Relaxed crystal structures

Ho6AsP4 (Cmcm), relaxed in r2SCAN:
{"group": "Cmcm", "cell": {"a": 3.968, "b": 13.05, "c": 19.912}, "sites": [["Ho", "4a", 0, 0, 0], ["Ho", "4c", 0, 0.1804, 0.25], ["Ho", "8f", 0, 0.2737, 0.5813], ["Ho", "8f", 0, 0.4578, 0.163], ["As", "4c", 0, 0.8378, 0.25], ["P", "8f", 0, 0.0922, 0.1275], ["P", "8f", 0, 0.363, 0.0434]]}

ZrAsP (P4/nmm), relaxed in r2SCAN:
{"group": "P4/nmm", "origin": 2, "cell": {"a": 3.643, "c": 8.086}, "sites": [["P", "2a", 0.75, 0.25, 0], ["Zr", "2c", 0.25, 0.25, 0.2563], ["As", "2c", 0.25, 0.25, 0.6177]]}

Ir3AsP (I4/mmm), relaxed in r2SCAN:
{"group": "I4/mmm", "cell": {"a": 3.93, "c": 22.266}, "sites": [["As", "4e", 0, 0, 0.0607], ["Ir", "8g", 0, 0.5, 0.1255], ["P", "4e", 0, 0, 0.3126], ["Ir", "4d", 0, 0.5, 0.25]]}

Rh5AsP2 (I4/mmm), relaxed in r2SCAN:
{"group": "I4/mmm", "cell": {"a": 3.902, "c": 32.836}, "sites": [["As", "4e", 0, 0, 0.0393], ["Rh", "8g", 0, 0.5, 0.0822], ["P", "4e", 0, 0, 0.3761], ["Rh", "8g", 0, 0.5, 0.1664], ["P", "4e", 0, 0, 0.208], ["Rh", "4d", 0, 0.5, 0.25]]}

Rh7AsP3 (I4/mmm), relaxed in r2SCAN:
{"group": "I4/mmm", "cell": {"a": 3.898, "c": 43.917}, "sites": [["As", "4e", 0, 0, 0.0296], ["Rh", "8g", 0, 0.5, 0.0618], ["P", "4e", 0, 0, 0.4069], ["Rh", "8g", 0, 0.5, 0.1248], ["P", "4e", 0, 0, 0.1559], ["Rh", "8g", 0, 0.5, 0.1874], ["P", "4e", 0, 0, 0.2814], ["Rh", "4d", 0, 0.5, 0.25]]}

Mo5As2P4 (P-6m2), relaxed in r2SCAN:
{"group": "P-6m2", "cell": {"a": 3.284, "c": 18.247}, "sites": [["Mo", "1a", 0, 0, 0], ["P", "2h", "1/3", "2/3", 0.0865], ["Mo", "2g", 0, 0, 0.1729], ["P", "2h", "1/3", "2/3", 0.2589], ["Mo", "2g", 0, 0, 0.3448], ["As", "2h", "1/3", "2/3", 0.4331]]}

Mo5As2P4 (R3m), relaxed in r2SCAN:
{"group": "R3m", "cell": {"a": 3.232, "c": 56.939}, "sites": [["Mo", "3a", 0, 0, 0], ["Mo", "3a", 0, 0, 0.0557], ["Mo", "3a", 0, 0, 0.9442], ["Mo", "3a", 0, 0, 0.1116], ["Mo", "3a", 0, 0, 0.8883], ["P", "3a", 0, 0, 0.3613], ["P", "3a", 0, 0, 0.3054], ["P", "3a", 0, 0, 0.417], ["P", "3a", 0, 0, 0.2496], ["As", "3a", 0, 0, 0.4758], ["As", "3a", 0, 0, 0.1909]]}

Co7AsP3 (I4/mmm), relaxed in r2SCAN:
{"group": "I4/mmm", "cell": {"a": 3.614, "c": 41.166}, "sites": [["As", "4e", 0, 0, 0.0308], ["Co", "8g", 0, 0.5, 0.0641], ["P", "4e", 0, 0, 0.4051], ["Co", "8g", 0, 0.5, 0.1261], ["P", "4e", 0, 0, 0.157], ["Co", "8g", 0, 0.5, 0.1881], ["P", "4e", 0, 0, 0.281], ["Co", "4d", 0, 0.5, 0.25]]}

Rh7AsP3 (I4/mmm), relaxed in PBEsol:
{"group": "I4/mmm", "cell": {"a": 3.881, "c": 43.706}, "sites": [["As", "4e", 0, 0, 0.0294], ["Rh", "8g", 0, 0.5, 0.0618], ["P", "4e", 0, 0, 0.4069], ["Rh", "8g", 0, 0.5, 0.1247], ["P", "4e", 0, 0, 0.1559], ["Rh", "8g", 0, 0.5, 0.1874], ["P", "4e", 0, 0, 0.2814], ["Rh", "4d", 0, 0.5, 0.25]]}

Rh20As3P8 (P4/mmm), relaxed in r2SCAN:
{"group": "P4/mmm", "cell": {"a": 3.909, "c": 30.301}, "sites": [["As", "2g", 0, 0, 0.0424], ["Rh", "4i", 0, 0.5, 0.0889], ["P", "2h", 0.5, 0.5, 0.1341], ["Rh", "4i", 0, 0.5, 0.18], ["P", "2g", 0, 0, 0.2251], ["Rh", "4i", 0, 0.5, 0.2706], ["P", "2h", 0.5, 0.5, 0.3159], ["Rh", "4i", 0, 0.5, 0.3612], ["P", "2g", 0, 0, 0.4067], ["Rh", "4i", 0, 0.5, 0.4515], ["As", "1d", 0.5, 0.5, 0.5]]}

Rh7AsP3 (R3m), relaxed in r2SCAN:
{"group": "R3m", "cell": {"a": 7.876, "c": 9.337}, "sites": [["Rh", "9b", 0.8238, 0.1762, 0.1667], ["Rh", "9b", 0.1677, 0.8323, 0.327], ["Rh", "3a", 0, 0, 0.4948], ["As", "3a", 0, 0, 0.231], ["P", "9b", 0.8283, 0.1717, 0.9131]]}

Rh7AsP3 (P4/nmm), relaxed in r2SCAN:
{"group": "P4/nmm", "origin": 2, "cell": {"a": 3.899, "c": 21.868}, "sites": [["Rh", "2a", 0.75, 0.25, 0], ["Rh", "4f", 0.75, 0.25, 0.1256], ["Rh", "4f", 0.75, 0.25, 0.2514], ["Rh", "4f", 0.75, 0.25, 0.3777], ["P", "2c", 0.25, 0.25, 0.0629], ["P", "2c", 0.25, 0.25, 0.8113], ["P", "2c", 0.25, 0.25, 0.3148], ["As", "2c", 0.25, 0.25, 0.5574]]}
